Relaxed structures: BaAuGe

In BaAuGe, every Ba atom was replaced by Ca, Sr, La or Eu. Each began in the structure of BaAuGe, and the atoms and the lattice relaxed within its symmetry.

BaAuGe (P-6m2), relaxed in PBEsol (our DFT code):
{"group": "P-6m2", "cell": {"a": 4.423, "c": 4.829}, "sites": [["Au", "1d", "1/3", "2/3", 0.5], ["Ba", "1a", 0, 0, 0], ["Ge", "1f", "2/3", "1/3", 0.5]]}

BaAuGe (P-6m2), relaxed in optB86b-vdW+U (VASP):
{"group": "P-6m2", "cell": {"a": 4.506, "c": 4.763}, "sites": [["Au", "1d", "1/3", "2/3", 0.5], ["Ba", "1a", 0, 0, 0], ["Ge", "1f", "2/3", "1/3", 0.5]]}

BaAuGe (P-6m2), relaxed in HSE06 (our DFT code):
{"group": "P-6m2", "cell": {"a": 4.47, "c": 4.933}, "sites": [["Au", "1d", "1/3", "2/3", 0.5], ["Ba", "1a", 0, 0, 0], ["Ge", "1f", "2/3", "1/3", 0.5]]}

CaAuGe (P-6m2), unstable to distortion according to a learned potential, relaxed in PBEsol (our DFT code):
{"group": "P-6m2", "cell": {"a": 4.473, "c": 3.604}, "sites": [["Au", "1d", "1/3", "2/3", 0.5], ["Ca", "1a", 0, 0, 0], ["Ge", "1f", "2/3", "1/3", 0.5]]}

CaAuGe (P-6m2), unstable to distortion according to a learned potential, relaxed in optB86b-vdW+U (VASP):
{"group": "P-6m2", "cell": {"a": 4.527, "c": 3.601}, "sites": [["Au", "1d", "1/3", "2/3", 0.5], ["Ca", "1a", 0, 0, 0], ["Ge", "1f", "2/3", "1/3", 0.5]]}

CaAuGe (P-6m2), unstable to distortion according to a learned potential, relaxed in r2SCAN (VASP):
{"group": "P-6m2", "cell": {"a": 4.5, "c": 3.683}, "sites": [["Au", "1d", "1/3", "2/3", 0.5], ["Ca", "1a", 0, 0, 0], ["Ge", "1f", "2/3", "1/3", 0.5]]}

CaAuGe (P-6m2), unstable to distortion according to a learned potential, relaxed in HSE06 (our DFT code):
{"group": "P-6m2", "cell": {"a": 4.548, "c": 3.579}, "sites": [["Au", "1d", "1/3", "2/3", 0.5], ["Ca", "1a", 0, 0, 0], ["Ge", "1f", "2/3", "1/3", 0.5]]}

SrAuGe (P-6m2), relaxed in PBEsol (our DFT code):
{"group": "P-6m2", "cell": {"a": 4.467, "c": 4.196}, "sites": [["Au", "1d", "1/3", "2/3", 0.5], ["Ge", "1f", "2/3", "1/3", 0.5], ["Sr", "1a", 0, 0, 0]]}

SrAuGe (P-6m2), relaxed in optB86b-vdW+U (VASP):
{"group": "P-6m2", "cell": {"a": 4.545, "c": 4.139}, "sites": [["Au", "1d", "1/3", "2/3", 0.5], ["Ge", "1f", "2/3", "1/3", 0.5], ["Sr", "1a", 0, 0, 0]]}

SrAuGe (P-6m2), relaxed in r2SCAN (VASP):
{"group": "P-6m2", "cell": {"a": 4.495, "c": 4.27}, "sites": [["Au", "1d", "1/3", "2/3", 0.5], ["Ge", "1f", "2/3", "1/3", 0.5], ["Sr", "1a", 0, 0, 0]]}

SrAuGe (P-6m2), relaxed in HSE06 (our DFT code):
{"group": "P-6m2", "cell": {"a": 4.558, "c": 4.131}, "sites": [["Au", "1d", "1/3", "2/3", 0.5], ["Ge", "1f", "2/3", "1/3", 0.5], ["Sr", "1a", 0, 0, 0]]}

LaAuGe (P-6m2), relaxed in PBEsol (our DFT code):
{"group": "P-6m2", "cell": {"a": 4.418, "c": 4.127}, "sites": [["Au", "1d", "1/3", "2/3", 0.5], ["Ge", "1f", "2/3", "1/3", 0.5], ["La", "1a", 0, 0, 0]]}

LaAuGe (P-6m2), relaxed in optB86b-vdW+U (VASP):
{"group": "P-6m2", "cell": {"a": 4.471, "c": 4.126}, "sites": [["Au", "1d", "1/3", "2/3", 0.5], ["Ge", "1f", "2/3", "1/3", 0.5], ["La", "1a", 0, 0, 0]]}

EuAuGe (P-6m2), spin-polarized, relaxed in PBEsol (our DFT code):
{"group": "P-6m2", "cell": {"a": 4.513, "c": 3.693}, "sites": [["Au", "1d", "1/3", "2/3", 0.5], ["Eu", "1a", 0, 0, 0], ["Ge", "1f", "2/3", "1/3", 0.5]]}

EuAuGe (P-6m2), spin-polarized, relaxed in optB86b-vdW+U (VASP):
{"group": "P-6m2", "cell": {"a": 4.6, "c": 3.807}, "sites": [["Au", "1d", "1/3", "2/3", 0.5], ["Eu", "1a", 0, 0, 0], ["Ge", "1f", "2/3", "1/3", 0.5]]}

EuAuGe (P-6m2), spin-polarized, relaxed in r2SCAN (VASP):
{"group": "P-6m2", "cell": {"a": 4.535, "c": 3.837}, "sites": [["Au", "1d", "1/3", "2/3", 0.5], ["Eu", "1a", 0, 0, 0], ["Ge", "1f", "2/3", "1/3", 0.5]]}

EuAuGe (P-6m2), spin-polarized, relaxed in HSE06 (our DFT code):
{"group": "P-6m2", "cell": {"a": 4.619, "c": 3.785}, "sites": [["Au", "1d", "1/3", "2/3", 0.5], ["Eu", "1a", 0, 0, 0], ["Ge", "1f", "2/3", "1/3", 0.5]]}

CaAuGe (P-6m2), held on the lattice of BaAuGe, relaxed in PBEsol (our DFT code):
{"group": "P-6m2", "cell": {"a": 4.423, "c": 4.829}, "sites": [["Au", "1d", "1/3", "2/3", 0.5], ["Ca", "1a", 0, 0, 0], ["Ge", "1f", "2/3", "1/3", 0.5]]}

CaAuGe (P-6m2), held on the lattice of BaAuGe, relaxed in optB86b-vdW+U (VASP):
{"group": "P-6m2", "cell": {"a": 4.506, "c": 4.763}, "sites": [["Au", "1d", "1/3", "2/3", 0.5], ["Ca", "1a", 0, 0, 0], ["Ge", "1f", "2/3", "1/3", 0.5]]}

CaAuGe (P-6m2), held on the lattice of BaAuGe, relaxed in r2SCAN (VASP):
{"group": "P-6m2", "cell": {"a": 4.452, "c": 4.932}, "sites": [["Au", "1d", "1/3", "2/3", 0.5], ["Ca", "1a", 0, 0, 0], ["Ge", "1f", "2/3", "1/3", 0.5]]}

CaAuGe (P-6m2), held on the lattice of BaAuGe, relaxed in HSE06 (our DFT code):
{"group": "P-6m2", "cell": {"a": 4.469, "c": 4.933}, "sites": [["Au", "1d", "1/3", "2/3", 0.5], ["Ca", "1a", 0, 0, 0], ["Ge", "1f", "2/3", "1/3", 0.5]]}
